Relaxed structures from a DFT study of As on P's site at the In core of the 90° Shockley partial in InP (F-43m)

They can include metastable forms and reference structures, such as a clean host or a free molecule. Learned potentials proposed many of the starting structures, and made any amorphous part.

The defect in the dipole's cell (AsIn288P287, charge -2), relaxed in r2SCAN:
576
Lattice="20.4103 -20.5032 0.021 22.9027 20.5032 -0.0398 0 0 16.707" pbc="T T T"
P 11.416 -10.669 0.012
P 25.873 -10.643 0.005
In 21.093 -9.818 0.009
In 28.277 -9.8 0.004
P 21.144 -7.258 0.014
P 28.307 -7.25 0.019
In 8.948 -6.371 0.013
In 16.336 -6.395 0.002
In 23.557 -6.388 0.018
In 30.711 -6.414 0.039
P 30.782 -3.855 0.035
P 8.847 -3.814 0.014
P 16.483 -3.841 0.006
P 23.712 -3.83 0.023
In 18.934 -2.987 0.017
In 26.131 -2.954 0.036
P 19.372 -0.454 0.01
In 8.18 0.412 0.036
In 21.782 0.438 0.021
P 22.073 2.99 0.013
P 15.001 3.115 -0.011
In 17.377 3.906 0.01
In 24.495 3.86 0.022
P 17.439 6.446 0.011
P 24.599 6.42 0.009
P 31.88 6.367 0.012
In 34.304 7.247 -0.023
In 19.83 7.286 0.006
In 27.023 7.26 0.015
P 12.64 9.799 -0.001
P 19.839 9.835 0
P 27.051 9.826 -0.005
In 15.047 10.601 0.013
In 22.234 10.697 -0.009
In 29.471 10.679 0.001
P 15.021 13.137 0.04
P 29.438 13.244 -0.022
P 22.182 13.254 -0.027
In 24.585 14.108 -0.029
P 3.537 -0.438 0.063
In 31.869 3.784 0.069
In 33.201 -3.112 0.218
In 14.543 0.604 0.197
P 34.001 -0.648 0.704
In 12.038 0.626 1.403
P 36.03 -0.659 1.652
P 12.745 -3.737 1.931
In 12.671 -6.313 2.024
In 36.541 -3.166 2.04
In 40.848 0.445 2.02
P 11.417 3.055 2.009
In 35.54 3.729 2.045
In 6.748 3.906 2.032
In 9.06 7.295 2.038
P 20.839 16.643 2.036
In 23.223 17.513 2.035
P 22.845 20.059 2.033
P 17.619 -17.508 2.072
In 20.027 -16.647 2.086
P 19.912 -14.091 2.089
P 27.078 -14.051 2.071
In 15.031 -13.265 2.088
In 22.318 -13.233 2.093
P 15.04 -10.684 2.088
P 22.292 -10.676 2.094
P 29.442 -10.669 2.089
In 31.848 -9.874 2.103
In 10.212 -9.774 2.108
In 17.466 -9.821 2.095
In 24.692 -9.802 2.099
P 17.522 -7.255 2.104
P 31.83 -7.342 2.123
P 10.228 -7.186 2.098
P 24.737 -7.249 2.102
In 19.952 -6.4 2.104
In 27.14 -6.382 2.109
P 5.219 -3.817 2.098
P 20.111 -3.841 2.114
P 27.278 -3.831 2.118
In 22.544 -2.962 2.111
In 7.64 -2.916 2.137
In 15.269 -2.928 2.07
P 15.904 -0.441 2.111
P 22.974 -0.424 2.096
P 30.136 -0.449 2.098
In 4.787 0.433 2.129
In 18.277 0.425 2.114
In 25.444 0.432 2.076
P 4.388 2.979 2.067
P 18.506 2.983 2.095
P 25.719 2.99 2.092
In 28.187 3.799 2.115
In 13.783 3.947 2.052
In 20.901 3.854 2.103
P 35.516 6.329 2.051
P 21.003 6.413 2.094
P 28.246 6.38 2.091
P 13.836 6.48 2.089
In 30.68 7.224 2.122
In 16.243 7.264 2.101
In 23.406 7.279 2.096
P 16.242 9.805 2.113
P 23.434 9.84 2.082
P 30.704 9.812 2.086
In 18.631 10.663 2.089
In 25.846 10.697 2.081
P 18.583 13.213 2.077
P 25.808 13.26 2.064
In 20.966 14.088 2.063
In 28.225 14.124 2.069
In 34.24 -6.599 2.172
In 29.696 -2.981 2.16
P 33.051 2.93 2.182
P 34.226 -4.088 2.283
P 7.242 -0.374 2.259
In 32.573 0.419 2.496
As 12.302 -0.426 3.85
In 37.038 0.395 3.939
P 39.555 -0.437 4.024
In 11.611 -2.951 4.098
In 1.131 0.435 4.141
P 14.926 2.987 4.128
P 36.829 2.951 4.118
P 7.866 3.11 4.141
In 39.263 3.821 4.113
In 10.258 3.943 4.114
P 10.251 6.485 4.125
In 24.572 14.094 4.148
P 24.436 16.649 4.129
In 19.63 17.53 4.109
P 21.226 -17.516 4.171
In 23.625 -16.654 4.18
P 16.27 -14.115 4.17
P 23.508 -14.099 4.18
In 18.688 -13.251 4.175
In 25.902 -13.233 4.178
P 11.42 -10.687 4.187
P 18.678 -10.689 4.178
P 25.862 -10.682 4.184
In 13.831 -9.775 4.168
In 21.092 -9.827 4.182
In 28.258 -9.834 4.183
P 21.149 -7.269 4.185
P 28.263 -7.296 4.198
P 13.857 -7.19 4.151
In 30.66 -6.477 4.213
In 16.307 -6.368 4.186
In 23.559 -6.389 4.19
In 9.018 -6.26 4.19
P 30.715 -3.965 4.247
P 37.703 -3.907 4.171
P 16.426 -3.804 4.195
P 23.716 -3.837 4.193
P 9.041 -3.657 4.199
In 3.935 -2.99 4.176
In 18.897 -2.967 4.189
In 26.134 -2.958 4.213
P 3.537 -0.446 4.169
P 19.346 -0.435 4.244
P 26.549 -0.426 4.192
In 14.76 0.418 4.201
In 21.779 0.432 4.191
P 29.373 2.941 4.22
P 22.088 2.985 4.181
In 17.317 3.836 4.175
In 24.515 3.848 4.181
P 31.884 6.334 4.225
P 17.41 6.392 4.187
P 24.615 6.416 4.174
In 34.304 7.224 4.151
In 12.648 7.297 4.176
In 19.805 7.251 4.181
In 27.039 7.269 4.173
P 12.636 9.832 4.181
P 19.826 9.806 4.174
P 27.075 9.843 4.162
In 15.048 10.614 4.212
In 22.221 10.678 4.169
In 29.498 10.717 4.167
P 15.022 13.146 4.25
P 22.171 13.236 4.152
P 29.499 13.3 4.15
In 17.384 14.046 4.168
In 33.095 -3.08 4.332
In 29.036 0.36 4.297
In 31.857 3.736 4.309
In 8.353 0.594 4.397
P 32.597 -0.68 4.701
In 10.815 0.612 5.711
P 36.231 -0.498 6.149
In 40.8 0.424 6.123
P 17.591 -17.522 6.244
P 11.422 3.058 6.188
In 13.819 3.861 6.233
P 13.831 6.417 6.246
P 35.547 6.38 6.24
In 9.064 7.29 6.226
In 25.843 10.677 6.248
P 18.589 13.198 6.248
P 25.798 13.239 6.233
In 20.964 14.096 6.235
In 28.213 14.098 6.232
P 20.832 16.655 6.203
In 23.217 17.525 6.212
P 22.843 20.075 6.179
In 20.006 -16.664 6.255
P 19.9 -14.104 6.265
P 27.08 -14.058 6.279
In 15.056 -13.239 6.258
In 22.308 -13.245 6.268
P 15.047 -10.668 6.251
P 22.282 -10.686 6.272
P 29.449 -10.669 6.269
In 31.851 -9.852 6.291
In 10.212 -9.781 6.274
In 17.472 -9.821 6.263
In 24.681 -9.809 6.268
P 17.525 -7.26 6.259
P 24.722 -7.258 6.282
P 31.84 -7.319 6.302
P 10.226 -7.192 6.275
In 19.951 -6.407 6.268
In 27.125 -6.391 6.286
In 12.668 -6.318 6.269
P 5.196 -3.851 6.254
P 20.099 -3.853 6.265
P 27.253 -3.85 6.307
P 12.736 -3.736 6.28
In 22.527 -2.979 6.271
In 36.512 -3.043 6.255
In 7.604 -2.928 6.267
In 15.241 -2.916 6.303
In 29.629 -2.886 6.295
P 6.982 -0.44 6.321
P 22.927 -0.441 6.272
In 4.618 0.426 6.292
In 18.121 0.426 6.325
In 25.346 0.442 6.258
P 4.379 2.985 6.254
P 18.484 2.972 6.266
P 25.694 2.994 6.277
In 20.893 3.834 6.265
In 28.149 3.84 6.285
In 35.598 3.806 6.255
In 6.752 3.896 6.259
P 21 6.396 6.265
P 28.228 6.41 6.27
In 16.228 7.243 6.277
In 30.665 7.243 6.292
In 23.406 7.261 6.261
P 16.241 9.789 6.296
P 23.431 9.823 6.253
P 30.698 9.825 6.261
In 18.631 10.649 6.262
In 34.233 -6.508 6.352
P 34.198 -3.982 6.432
P 15.661 -0.38 6.431
P 30.202 -0.44 6.381
P 33.195 2.888 6.399
In 33.84 0.366 6.59
P 10.555 -0.443 8.062
In 37.392 0.412 8.179
P 21.214 -17.52 8.345
In 13.833 -9.819 8.348
P 13.89 -7.247 8.332
P 37.705 -3.936 8.328
In 3.961 -2.979 8.35
In 11.265 -2.912 8.264
P 39.777 -0.454 8.283
In 1.107 0.428 8.338
In 21.759 0.434 8.348
In 28.81 0.394 8.263
P 36.873 2.939 8.327
P 7.928 2.985 8.325
P 14.998 3.105 8.344
In 10.285 3.91 8.288
In 39.28 3.85 8.308
P 10.248 6.454 8.31
In 34.283 7.222 8.328
In 12.652 7.258 8.332
P 12.643 9.797 8.342
P 27.049 9.826 8.345
In 22.236 10.691 8.34
P 22.182 13.248 8.323
P 29.437 13.241 8.33
In 17.388 14.025 8.335
In 24.584 14.103 8.321
P 24.455 16.66 8.298
In 19.642 17.493 8.307
In 23.609 -16.654 8.356
P 16.276 -14.093 8.352
P 23.509 -14.095 8.356
In 18.694 -13.24 8.355
In 25.891 -13.192 8.35
P 11.408 -10.688 8.367
P 18.67 -10.68 8.357
P 25.872 -10.646 8.357
In 21.085 -9.826 8.359
In 28.276 -9.802 8.354
P 21.126 -7.269 8.366
P 28.303 -7.256 8.369
In 8.947 -6.374 8.364
In 16.328 -6.403 8.353
In 23.536 -6.402 8.367
In 30.703 -6.407 8.381
P 30.769 -3.861 8.379
P 8.847 -3.818 8.367
P 16.474 -3.849 8.351
P 23.662 -3.85 8.375
In 18.923 -2.995 8.362
In 26.067 -2.964 8.365
P 19.354 -0.462 8.36
P 3.53 -0.441 8.413
P 26.373 -0.428 8.405
In 8.167 0.408 8.396
P 22.07 2.983 8.36
P 29.315 2.952 8.384
In 31.806 3.707 8.432
In 17.377 3.894 8.359
In 24.495 3.85 8.361
P 31.867 6.315 8.374
P 17.441 6.436 8.363
P 24.599 6.413 8.357
In 19.833 7.276 8.355
In 27.02 7.262 8.359
P 19.841 9.827 8.351
In 15.039 10.629 8.381
In 29.471 10.674 8.35
P 15.006 13.171 8.422
In 33.167 -3.073 8.579
In 14.534 0.593 8.553
P 33.906 -0.6 9.139
In 12.048 0.599 9.828
P 35.969 -0.632 10.043
P 12.748 -3.725 10.286
P 17.627 -17.506 10.423
In 20.032 -16.645 10.437
P 19.912 -14.091 10.441
P 27.078 -14.054 10.423
In 15.016 -13.279 10.441
In 22.317 -13.237 10.444
P 15.03 -10.698 10.443
P 22.285 -10.681 10.445
P 29.445 -10.671 10.439
In 31.857 -9.889 10.447
In 17.456 -9.832 10.448
In 24.685 -9.812 10.45
In 12.668 -6.305 10.383
P 5.222 -3.817 10.449
In 36.502 -3.136 10.414
In 15.276 -2.933 10.419
P 29.938 -0.467 10.398
In 40.883 0.451 10.378
P 4.386 2.98 10.419
P 11.419 3.043 10.374
P 18.504 2.973 10.447
In 35.515 3.704 10.404
In 6.749 3.903 10.384
In 13.783 3.943 10.408
P 35.495 6.308 10.407
P 21.005 6.404 10.445
P 13.836 6.476 10.441
In 9.06 7.295 10.391
In 23.406 7.275 10.444
P 23.436 9.836 10.432
P 30.702 9.811 10.438
In 18.636 10.656 10.441
In 25.845 10.697 10.431
P 18.59 13.205 10.429
P 25.81 13.26 10.414
In 20.972 14.081 10.416
In 28.226 14.125 10.42
P 20.851 16.635 10.39
In 23.232 17.508 10.389
P 22.869 20.056 10.392
In 10.21 -9.774 10.459
P 31.841 -7.358 10.451
P 17.508 -7.265 10.458
P 24.72 -7.261 10.452
P 10.228 -7.183 10.451
In 19.936 -6.412 10.457
In 27.123 -6.404 10.451
P 20.077 -3.854 10.47
P 27.218 -3.854 10.45
In 22.502 -2.975 10.464
In 29.619 -3.01 10.456
In 7.643 -2.915 10.492
P 15.894 -0.446 10.475
P 22.832 -0.429 10.485
In 4.775 0.434 10.479
In 18.269 0.416 10.473
In 25.242 0.465 10.471
P 25.677 3.003 10.465
In 20.9 3.844 10.454
In 28.14 3.842 10.465
P 28.225 6.412 10.457
In 30.671 7.221 10.464
In 16.245 7.257 10.45
P 16.246 9.8 10.461
In 34.222 -6.531 10.552
P 7.224 -0.378 10.611
P 33.009 2.86 10.569
P 34.158 -3.998 10.706
In 32.288 0.38 10.892
P 12.318 -0.423 12.212
In 37.098 0.422 12.257
In 11.642 -2.887 12.445
P 39.587 -0.436 12.375
P 21.228 -17.516 12.524
In 23.625 -16.655 12.533
P 16.274 -14.108 12.521
P 23.505 -14.102 12.533
In 18.692 -13.248 12.527
In 25.899 -13.243 12.53
P 11.415 -10.686 12.54
P 18.675 -10.688 12.531
P 25.853 -10.693 12.536
In 28.249 -9.858 12.532
In 13.828 -9.776 12.521
In 21.09 -9.83 12.534
P 21.14 -7.273 12.538
P 28.246 -7.321 12.542
P 13.855 -7.19 12.505
In 30.661 -6.581 12.546
In 16.305 -6.372 12.542
In 23.547 -6.398 12.539
In 9.028 -6.239 12.542
P 30.625 -4.064 12.53
P 37.711 -3.907 12.509
P 23.682 -3.845 12.545
In 3.943 -2.991 12.529
In 26.092 -2.976 12.54
P 3.545 -0.447 12.527
P 26.416 -0.429 12.544
In 1.146 0.437 12.498
In 28.818 0.416 12.469
P 14.918 2.971 12.482
P 22.071 2.99 12.549
P 36.847 2.967 12.464
P 7.868 3.112 12.496
In 17.311 3.82 12.527
In 39.281 3.833 12.461
In 10.26 3.947 12.472
In 24.49 3.87 12.547
P 17.409 6.377 12.535
P 24.606 6.433 12.538
P 10.251 6.487 12.48
In 19.804 7.241 12.532
In 34.298 7.226 12.502
In 12.65 7.293 12.529
In 27.027 7.294 12.537
P 12.638 9.83 12.534
P 19.83 9.797 12.524
P 27.074 9.863 12.521
In 22.224 10.672 12.521
In 29.5 10.731 12.516
P 22.179 13.23 12.503
P 29.508 13.315 12.502
In 17.394 14.043 12.517
In 24.578 14.091 12.502
P 24.446 16.646 12.481
In 19.641 17.527 12.456
P 16.419 -3.809 12.555
P 9.064 -3.631 12.55
In 18.888 -2.974 12.555
P 19.311 -0.439 12.622
In 14.714 0.398 12.555
In 21.726 0.442 12.598
P 29.338 2.949 12.567
P 31.871 6.34 12.578
In 15.05 10.611 12.554
P 15.03 13.146 12.588
In 8.352 0.594 12.73
In 31.837 3.75 12.656
In 32.921 -3.126 12.787
P 32.244 -0.639 13.412
In 10.836 0.592 13.994
P 30.208 -0.618 14.358
P 36.178 -0.502 14.403
In 40.827 0.433 14.472
P 11.424 3.039 14.534
P 20.846 16.651 14.547
P 22.86 20.074 14.534
P 17.601 -17.517 14.593
In 20.015 -16.66 14.609
P 19.902 -14.101 14.618
P 27.078 -14.059 14.633
In 15.068 -13.229 14.611
In 22.31 -13.246 14.623
P 15.053 -10.66 14.603
P 22.279 -10.688 14.626
P 29.446 -10.669 14.624
In 31.853 -9.867 14.65
In 10.213 -9.77 14.626
In 17.478 -9.815 14.618
In 24.678 -9.818 14.622
P 17.531 -7.255 14.615
P 24.712 -7.266 14.631
P 10.228 -7.181 14.628
In 19.957 -6.403 14.627
In 27.118 -6.43 14.636
In 12.669 -6.305 14.618
P 27.198 -3.88 14.641
P 5.204 -3.845 14.61
P 20.107 -3.849 14.628
P 12.736 -3.72 14.628
In 29.6 -3.108 14.615
In 36.512 -3.051 14.578
In 22.536 -2.974 14.641
In 7.613 -2.919 14.616
In 4.626 0.429 14.649
P 4.378 2.986 14.609
P 18.478 2.975 14.627
P 25.682 3.009 14.638
In 20.884 3.842 14.631
In 35.634 3.834 14.599
In 6.75 3.895 14.613
In 13.815 3.86 14.584
In 28.128 3.852 14.629
P 13.829 6.416 14.601
P 20.995 6.403 14.625
P 28.227 6.419 14.626
P 35.555 6.4 14.59
In 16.23 7.233 14.622
In 9.061 7.291 14.579
In 23.4 7.271 14.624
In 30.659 7.265 14.641
P 16.246 9.777 14.633
P 23.431 9.831 14.613
P 30.697 9.842 14.612
In 18.635 10.642 14.609
In 25.842 10.687 14.61
P 18.599 13.191 14.593
P 25.802 13.246 14.592
In 20.973 14.092 14.584
In 28.217 14.104 14.586
In 23.228 17.524 14.562
P 31.842 -7.331 14.661
In 34.24 -6.538 14.69
In 15.243 -2.918 14.667
P 6.992 -0.43 14.669
P 22.94 -0.435 14.651
In 18.101 0.431 14.697
In 25.353 0.46 14.661
P 33.221 2.93 14.738
P 34.202 -4 14.768
P 15.645 -0.38 14.782
In 33.883 0.444 15.04
P 10.559 -0.445 16.358
In 37.379 0.399 16.461
P 37.719 -3.943 16.644
In 11.267 -2.91 16.62
P 39.767 -0.455 16.603
In 10.284 3.911 16.628
In 19.652 17.492 16.642
P 21.214 -17.518 16.702
In 23.61 -16.653 16.712
P 16.281 -14.092 16.704
P 23.509 -14.094 16.712
In 18.699 -13.237 16.709
In 25.892 -13.19 16.705
P 18.678 -10.674 16.712
In 13.843 -9.807 16.699
P 13.897 -7.238 16.677
In 3.963 -2.977 16.704
P 26.648 -0.425 16.664
In 1.111 0.43 16.699
In 29.15 0.418 16.658
P 36.882 2.933 16.666
P 7.927 2.987 16.679
P 29.393 2.974 16.685
In 39.288 3.849 16.657
P 10.247 6.455 16.66
In 12.65 7.259 16.689
In 17.396 14.016 16.676
P 24.456 16.664 16.655
